Relaxed crystal structures

CsFeMoO5 (P31), relaxed in r2SCAN:
{"group": "P3_1", "cell": {"a": 8.177, "c": 8.833}, "sites": [["Cs", "3a", 0.6095, -0.0231, 0], ["Mo", "3a", 0.6365, 0.0869, 0.4422], ["Fe", "3a", 0.077, -0.0423, 0.9731], ["O", "3a", 0.3351, 0.1527, -0.009], ["O", "3a", 0.2735, 0.3369, 0.2475], ["O", "3a", 0.6432, 0.3782, 0.2004], ["O", "3a", 0.5138, 0.5628, 0.0001], ["O", "3a", -0.0316, 0.0195, 0.824]]}

CsFeMoO5 (P21), relaxed in r2SCAN:
{"group": "P2_1", "cell": {"a": 5.669, "b": 5.956, "c": 10.744, "beta": 105.66}, "sites": [["Cs", "2a", 0.2062, 0.52, 0.3442], ["Fe", "2a", 0.089, 0.0596, 0.078], ["Mo", "2a", 0.7012, 0.0126, 0.283], ["O", "2a", 0.0359, 0.3526, 1.0427], ["O", "2a", 0.4308, 1.0054, 0.1491], ["O", "2a", 0.9783, 0.0015, 0.2292], ["O", "2a", 0.704, 0.253, 0.374], ["O", "2a", 0.702, 0.786, 0.3842]]}

CsFeMoO5 (P21), relaxed in HSE06:
{"group": "P2_1", "cell": {"a": 5.853, "b": 5.946, "c": 10.972, "beta": 105.49}, "sites": [["Cs", "2a", 0.1851, 0.52, 0.3401], ["Fe", "2a", 0.0536, 0.0305, 0.0788], ["Mo", "2a", 0.6586, -0.0061, 0.2842], ["O", "2a", 0.0297, 0.3277, 0.0469], ["O", "2a", 0.3687, -0.0377, 0.1789], ["O", "2a", 0.8876, -0.0355, 0.2042], ["O", "2a", 0.6829, 0.2494, 0.359], ["O", "2a", 0.6985, 0.7897, 0.3988]]}

Cs4Fe2Mo2O11 (P21/m), relaxed in r2SCAN:
{"group": "P2_1/m", "cell": {"a": 10.681, "b": 6.034, "c": 14.479, "beta": 103.57}, "sites": [["Cs", "2e", 0.968, 0.25, 0.2444], ["Cs", "2e", 0.384, 0.25, 0.2243], ["Cs", "2e", 0.6375, 0.25, 0.0315], ["Cs", "2e", 0.3196, 0.25, 0.5477], ["Fe", "2e", 0.1632, 0.25, 0.9882], ["Fe", "2e", 0.8622, 0.25, 0.8848], ["Mo", "2e", 0.344, 0.25, 0.8141], ["Mo", "2e", 0.7675, 0.25, 0.6303], ["O", "2e", 0.0317, 0.25, 0.8832], ["O", "4f", 0.1864, 0.0013, 0.0617], ["O", "2e", 0.3211, 0.25, 0.936], ["O", "2e", 0.7604, 0.25, 0.7546], ["O", "2e", 0.5114, 0.25, 0.8261], ["O", "2e", 0.611, 0.25, 0.5562], ["O", "4f", 0.2808, 0.0106, 0.7526], ["O", "4f", 0.8474, 0.0108, 0.607]]}

RbFeMoO5 (P21), relaxed in r2SCAN:
{"group": "P2_1", "cell": {"a": 5.442, "b": 5.831, "c": 10.273, "beta": 105.52}, "sites": [["Rb", "2a", 0.228, 0.52, 0.3514], ["Fe", "2a", 0.11, 0.0762, 0.0748], ["Mo", "2a", 0.7271, 0.0188, 0.2824], ["O", "2a", 0.037, 0.3772, 0.056], ["O", "2a", 0.4693, 0.0306, 0.1307], ["O", "2a", 0.0301, -0.011, 0.2404], ["O", "2a", 0.7302, 0.2637, 0.3782], ["O", "2a", 0.6899, 0.7888, 0.3818]]}

CsFeMoO5 (P212121), relaxed in r2SCAN:
{"group": "P2_12_12_1", "cell": {"a": 10.977, "b": 5.85, "c": 11.058}, "sites": [["Cs", "4a", 0.0578, 0.2923, 0.946], ["Fe", "4a", 0.9983, 0.2962, 0.3286], ["Mo", "4a", 0.2006, 0.2712, 0.57], ["O", "4a", 0.0285, 0.5856, 0.2856], ["O", "4a", 0.1215, 0.178, 0.4352], ["O", "4a", 0.8605, 0.3104, 0.437], ["O", "4a", 0.1923, 0.5658, 0.5786], ["O", "4a", 0.127, 0.153, 0.6933]]}

CsFeMoO5 (Pna21), relaxed in r2SCAN:
{"group": "Pna2_1", "cell": {"a": 13.751, "b": 7.901, "c": 10.257}, "sites": [["Cs", "4a", 0.3875, 0.8234, 0.665], ["Cs", "4a", 0.1355, 0.7242, 0.9318], ["Fe", "4a", 0.3522, 0.4599, 0.0372], ["Fe", "4a", 0.2376, 0.2262, 0.7953], ["Mo", "4a", 0.4828, 0.3712, 0.7729], ["Mo", "4a", 0.1537, 0.5231, 0.5581], ["O", "4a", 0.4328, 0.527, 0.8798], ["O", "4a", 0.509, 0.477, 0.6269], ["O", "4a", 0.3914, 0.2171, 0.7484], ["O", "4a", 0.5894, 0.2831, 0.8434], ["O", "4a", 0.0504, 0.3991, 0.5449], ["O", "4a", 0.1136, 0.73, 0.6085], ["O", "4a", 0.2209, 0.5173, 0.4093], ["O", "4a", 0.2304, 0.4448, 0.6823], ["O", "4a", 0.2438, 0.8685, 0.4377], ["O", "4a", 0.2136, 0.0935, 0.6487]]}

CsFeMoO5 (Pnma), relaxed in r2SCAN:
{"group": "Pnma", "cell": {"a": 5.856, "b": 5.872, "c": 19.672}, "sites": [["Cs", "4c", 0.0402, 0.25, 0.0786], ["Fe", "4c", 0.0346, 0.25, 0.295], ["Mo", "4c", 0.4676, 0.25, 0.9047], ["O", "4c", 0.1376, 0.25, 0.5234], ["O", "4c", 0.1821, 0.25, 0.9284], ["O", "4c", 0.3308, 0.25, 0.2728], ["O", "8d", 0.0288, 0.5022, 0.6446]]}

CsFeMoO5 (Cmc21), relaxed in r2SCAN:
{"group": "Cmc2_1", "cell": {"a": 5.867, "b": 20.982, "c": 5.844}, "sites": [["Cs", "4a", 0, 0.1696, 0.5402], ["Fe", "4a", 0, 0.0405, 0.0566], ["Mo", "4a", 0, 0.6445, 0.0114], ["O", "4a", 0, 0.7012, 0.7962], ["O", "4a", 0, 0.6849, 0.2693], ["O", "4a", 0, 0.0248, 0.3584], ["O", "8b", 0.2448, 0.097, 0.9846]]}
